Relaxed structures: Fm-3m LiF(100) on I4/mmm Ba2ZrO4(001)

9 cells of LiF(100) on 4 of Ba2ZrO4(001), with [01-1] along [010]; the film is strained by −0.6% and −0.6% in the plane and +0.6% along its normal. The learned potential PET-MAD placed the film on the substrate, for up to three pairs of terminations. DFT then relaxed up to 6 Å on each side of the interface, with the rest of the substrate held and the rest of the film rigid, and the same atoms of each slab alone.

The interface (24 Ba, 81 F, 81 Li, 48 O and 12 Zr atoms), relaxed in r2SCAN+rVV10:
246
Lattice="8.3632 0 0 0 8.3632 0 0 0 50.4" pbc="T T F"
O 4.17 0.004 7.039
O 8.352 0.004 7.039
O 4.17 4.186 7.039
O 8.352 4.186 7.039
Ba 2.094 2.093 7.157
Ba 6.276 2.093 7.157
Ba 2.094 6.275 7.157
Ba 6.276 6.275 7.157
Zr 4.179 0.002 9.103
Zr 8.36 0.002 9.103
O 4.175 2.093 9.109
O 8.357 2.093 9.109
O 2.086 4.179 9.107
Zr 4.179 4.184 9.103
O 6.268 4.179 9.107
Zr 8.36 4.184 9.103
O 4.175 6.275 9.109
O 8.357 6.275 9.109
O 2.086 8.36 9.107
O 6.268 8.36 9.107
Ba 2.088 2.091 11.112
Ba 6.269 2.091 11.112
Ba 2.088 6.273 11.112
Ba 6.269 6.273 11.112
O 4.176 0.008 11.253
O 8.358 0.008 11.253
O 4.176 4.19 11.253
O 8.358 4.19 11.253
O 2.091 2.091 13.716
O 6.272 2.091 13.716
O 2.091 6.272 13.716
O 6.272 6.272 13.716
Ba 0 0 13.853
Ba 4.182 0 13.853
Ba 0 4.182 13.853
Ba 4.182 4.182 13.853
O 2.091 0 15.835
O 6.272 0 15.835
O 0 2.091 15.835
Zr 2.091 2.091 15.835
O 4.182 2.091 15.835
Zr 6.272 2.091 15.835
O 2.091 4.182 15.835
O 6.272 4.182 15.835
O 0 6.272 15.835
Zr 2.091 6.272 15.835
O 4.182 6.272 15.835
Zr 6.272 6.272 15.835
Ba 0 0 17.818
Ba 4.182 0 17.818
Ba 0 4.182 17.818
Ba 4.182 4.182 17.818
O 2.091 2.091 17.954
O 6.272 2.091 17.954
O 2.091 6.272 17.954
O 6.272 6.272 17.954
O 8.351 4.221 20.406
O 8.354 8.322 20.406
O 4.195 0.112 20.454
O 4.2 4.066 20.454
Ba 2.119 2.088 20.558
Ba 6.25 2.088 20.557
Ba 2.077 6.271 20.556
Ba 6.287 6.27 20.555
O 4.194 6.269 22.433
Zr 0 0.006 22.538
O 2.097 0.001 22.537
O 0.004 2.089 22.498
Zr 0.001 4.172 22.538
O 2.097 4.173 22.535
O 8.354 6.27 22.542
O 6.27 0.015 22.585
Zr 4.182 4.183 22.588
O 6.271 4.158 22.589
Zr 4.182 8.357 22.589
O 4.18 2.088 22.77
Ba 2.046 6.269 24.462
Ba 6.299 6.27 24.487
O 0.033 0.056 24.6
Ba 2.02 2.088 24.557
Ba 6.344 2.091 24.563
O 0.037 4.127 24.601
O 4.163 4.396 24.678
O 4.164 8.142 24.679
Li 4.113 4.654 26.583
Li 4.112 7.876 26.584
F 2.593 6.26 27.096
F 5.542 6.26 27.108
F 2.626 0.752 27.208
F 5.531 0.751 27.243
F 2.626 3.403 27.203
F 5.532 3.404 27.236
Li 1.209 4.795 27.327
F 8.233 6.261 27.267
Li 1.212 7.723 27.335
Li 4.079 2.079 27.449
Li 6.904 4.808 27.413
Li 6.903 7.71 27.418
F 8.241 0.738 27.503
F 8.24 3.415 27.497
Li 1.229 2.076 27.591
Li 6.903 2.076 27.626
Li 2.741 6.259 29.154
Li 5.391 6.259 29.218
F 4.07 2.078 29.327
Li 2.705 3.523 29.35
F 1.298 4.875 29.314
F 4.071 4.863 29.349
F 6.843 4.877 29.338
Li 8.263 6.259 29.344
F 1.298 7.643 29.317
F 6.842 7.641 29.341
Li 2.706 0.633 29.35
Li 5.429 0.638 29.37
Li 8.258 0.662 29.435
F 1.316 2.079 29.428
F 6.829 2.079 29.449
Li 5.431 3.518 29.371
Li 8.258 3.493 29.434
F 4.07 7.655 29.35
F 8.255 6.259 31.345
Li 4.065 7.629 31.349
F 2.683 0.679 31.362
F 5.457 0.679 31.366
F 8.255 0.672 31.37
Li 1.299 2.078 31.382
Li 4.067 2.078 31.372
Li 6.842 2.078 31.388
F 2.683 3.477 31.362
F 5.457 3.477 31.367
F 8.255 3.485 31.37
Li 1.304 4.885 31.36
Li 4.065 4.889 31.351
Li 6.841 4.883 31.365
F 2.675 6.259 31.367
F 5.465 6.259 31.364
Li 1.305 7.633 31.36
Li 6.839 7.635 31.364
Li 2.677 0.684 33.367
Li 5.465 0.684 33.367
Li 8.252 0.684 33.367
F 1.283 2.078 33.367
F 4.071 2.078 33.367
F 6.859 2.078 33.367
Li 2.677 3.472 33.367
Li 5.465 3.472 33.367
Li 8.252 3.472 33.367
F 1.283 4.866 33.367
F 4.071 4.866 33.367
F 6.859 4.866 33.367
Li 2.677 6.26 33.367
Li 5.465 6.26 33.367
Li 8.252 6.26 33.367
F 1.283 7.654 33.367
F 4.071 7.654 33.367
F 6.859 7.654 33.367
F 2.677 0.684 35.363
F 5.465 0.684 35.363
F 8.252 0.684 35.363
Li 1.283 2.078 35.363
Li 4.071 2.078 35.363
Li 6.859 2.078 35.363
F 2.677 3.472 35.363
F 5.465 3.472 35.363
F 8.252 3.472 35.363
Li 1.283 4.866 35.363
Li 4.071 4.866 35.363
Li 6.859 4.866 35.363
F 2.677 6.26 35.363
F 5.465 6.26 35.363
F 8.252 6.26 35.363
Li 1.283 7.654 35.363
Li 4.071 7.654 35.363
Li 6.859 7.654 35.363
Li 2.677 0.684 37.358
Li 5.465 0.684 37.358
Li 8.252 0.684 37.358
F 1.283 2.078 37.358
F 4.071 2.078 37.358
F 6.859 2.078 37.358
Li 2.677 3.472 37.358
Li 5.465 3.472 37.358
Li 8.252 3.472 37.358
F 1.283 4.866 37.358
F 4.071 4.866 37.358
F 6.859 4.866 37.358
Li 2.677 6.26 37.358
Li 5.465 6.26 37.358
Li 8.252 6.26 37.358
F 1.283 7.654 37.358
F 4.071 7.654 37.358
F 6.859 7.654 37.358
F 2.677 0.684 39.354
F 5.465 0.684 39.354
F 8.252 0.684 39.354
Li 1.283 2.078 39.354
Li 4.071 2.078 39.354
Li 6.859 2.078 39.354
F 2.677 3.472 39.354
F 5.465 3.472 39.354
F 8.252 3.472 39.354
Li 1.283 4.866 39.354
Li 4.071 4.866 39.354
Li 6.859 4.866 39.354
F 2.677 6.26 39.354
F 5.465 6.26 39.354
F 8.252 6.26 39.354
Li 1.283 7.654 39.354
Li 4.071 7.654 39.354
Li 6.859 7.654 39.354
Li 2.681 0.685 41.362
Li 5.468 0.685 41.362
Li 8.256 0.685 41.362
F 1.286 2.078 41.352
F 4.074 2.078 41.352
F 6.861 2.078 41.352
Li 2.681 3.473 41.362
Li 5.468 3.473 41.362
Li 8.256 3.473 41.362
F 1.286 4.865 41.352
F 4.074 4.865 41.352
F 6.861 4.865 41.352
Li 2.681 6.261 41.362
Li 5.468 6.261 41.362
Li 8.256 6.261 41.362
F 1.286 7.653 41.352
F 4.074 7.653 41.352
F 6.861 7.653 41.352
Li 1.285 2.076 43.303
Li 4.073 2.076 43.303
Li 6.86 2.076 43.303
Li 1.285 4.864 43.303
Li 4.073 4.864 43.303
Li 6.86 4.864 43.303
Li 1.285 7.652 43.303
Li 4.073 7.652 43.303
Li 6.86 7.652 43.303
F 2.682 0.684 43.386
F 5.47 0.684 43.386
F 8.257 0.684 43.386
F 2.682 3.471 43.386
F 5.47 3.471 43.386
F 8.257 3.471 43.386
F 2.682 6.259 43.386
F 5.47 6.259 43.386
F 8.257 6.259 43.386

The strained slab of Fm-3m LiF(100) alone (81 F and 81 Li atoms), relaxed in r2SCAN+rVV10:
162
Lattice="8.3632 0 0 0 8.3632 0 0 0 30.24" pbc="T T F"
F 2.681 0.683 7.111
F 5.469 0.683 7.111
F 8.257 0.683 7.111
F 2.681 3.47 7.111
F 5.469 3.47 7.111
F 8.257 3.47 7.111
F 2.681 6.258 7.111
F 5.469 6.258 7.111
F 8.257 6.258 7.111
Li 1.287 2.075 7.17
Li 4.075 2.077 7.17
Li 6.863 2.075 7.17
Li 1.286 4.864 7.17
Li 4.073 4.863 7.171
Li 6.861 4.863 7.17
Li 1.286 7.652 7.171
Li 4.074 7.652 7.171
Li 6.863 7.651 7.171
Li 2.679 0.683 9.119
Li 5.468 0.683 9.118
Li 8.255 0.683 9.122
F 1.287 2.077 9.131
F 4.075 2.077 9.131
F 6.863 2.077 9.131
Li 2.679 3.47 9.119
Li 5.468 3.47 9.119
Li 8.255 3.471 9.119
F 1.287 4.865 9.131
F 4.075 4.864 9.131
F 6.862 4.865 9.131
Li 2.679 6.258 9.117
Li 5.467 6.258 9.117
Li 8.255 6.258 9.12
F 1.287 7.652 9.131
F 4.075 7.652 9.13
F 6.863 7.652 9.131
F 2.68 0.684 11.127
F 5.468 0.684 11.127
F 8.256 0.684 11.127
Li 1.285 2.078 11.128
Li 4.073 2.077 11.127
Li 6.859 2.077 11.127
F 2.68 3.471 11.127
F 5.468 3.471 11.127
F 8.255 3.472 11.127
Li 1.284 4.866 11.127
Li 4.072 4.865 11.127
Li 6.86 4.865 11.127
F 2.68 6.259 11.128
F 5.468 6.259 11.128
F 8.256 6.259 11.127
Li 1.285 7.651 11.127
Li 4.072 7.653 11.128
Li 6.859 7.652 11.127
Li 2.679 0.684 13.126
Li 5.467 0.684 13.126
Li 8.254 0.684 13.126
F 1.285 2.078 13.126
F 4.073 2.078 13.126
F 6.861 2.078 13.126
Li 2.679 3.472 13.126
Li 5.467 3.472 13.126
Li 8.254 3.472 13.126
F 1.285 4.866 13.126
F 4.073 4.866 13.126
F 6.861 4.866 13.126
Li 2.679 6.26 13.126
Li 5.467 6.26 13.126
Li 8.254 6.26 13.126
F 1.285 7.654 13.126
F 4.073 7.654 13.126
F 6.861 7.654 13.126
F 2.679 0.684 15.122
F 5.467 0.684 15.122
F 8.254 0.684 15.122
Li 1.285 2.078 15.122
Li 4.073 2.078 15.122
Li 6.861 2.078 15.122
F 2.679 3.472 15.122
F 5.467 3.472 15.122
F 8.254 3.472 15.122
Li 1.285 4.866 15.122
Li 4.073 4.866 15.122
Li 6.861 4.866 15.122
F 2.679 6.26 15.122
F 5.467 6.26 15.122
F 8.254 6.26 15.122
Li 1.285 7.654 15.122
Li 4.073 7.654 15.122
Li 6.861 7.654 15.122
Li 2.679 0.684 17.118
Li 5.467 0.684 17.118
Li 8.254 0.684 17.118
F 1.285 2.078 17.118
F 4.073 2.078 17.118
F 6.861 2.078 17.118
Li 2.679 3.472 17.118
Li 5.467 3.472 17.118
Li 8.254 3.472 17.118
F 1.285 4.866 17.118
F 4.073 4.866 17.118
F 6.861 4.866 17.118
Li 2.679 6.26 17.118
Li 5.467 6.26 17.118
Li 8.254 6.26 17.118
F 1.285 7.654 17.118
F 4.073 7.654 17.118
F 6.861 7.654 17.118
F 2.679 0.684 19.113
F 5.467 0.684 19.113
F 8.254 0.684 19.113
Li 1.285 2.078 19.113
Li 4.073 2.078 19.113
Li 6.861 2.078 19.113
F 2.679 3.472 19.113
F 5.467 3.472 19.113
F 8.254 3.472 19.113
Li 1.285 4.866 19.113
Li 4.073 4.866 19.113
Li 6.861 4.866 19.113
F 2.679 6.26 19.113
F 5.467 6.26 19.113
F 8.254 6.26 19.113
Li 1.285 7.654 19.113
Li 4.073 7.654 19.113
Li 6.861 7.654 19.113
Li 2.683 0.685 21.121
Li 5.47 0.685 21.121
Li 8.258 0.685 21.121
F 1.288 2.078 21.111
F 4.075 2.078 21.111
F 6.863 2.078 21.111
Li 2.683 3.473 21.121
Li 5.47 3.473 21.121
Li 8.258 3.473 21.121
F 1.288 4.866 21.111
F 4.075 4.866 21.111
F 6.863 4.866 21.111
Li 2.683 6.261 21.121
Li 5.47 6.261 21.121
Li 8.258 6.261 21.121
F 1.288 7.653 21.111
F 4.075 7.653 21.111
F 6.863 7.653 21.111
F 2.684 0.684 23.145
F 5.471 0.684 23.145
F 8.259 0.684 23.145
Li 1.287 2.076 23.062
Li 4.074 2.076 23.062
Li 6.862 2.076 23.062
F 2.684 3.472 23.145
F 5.471 3.472 23.145
F 8.259 3.472 23.145
Li 1.287 4.864 23.062
Li 4.074 4.864 23.062
Li 6.862 4.864 23.062
F 2.684 6.26 23.145
F 5.471 6.26 23.145
F 8.259 6.26 23.145
Li 1.287 7.652 23.062
Li 4.074 7.652 23.062
Li 6.862 7.652 23.062
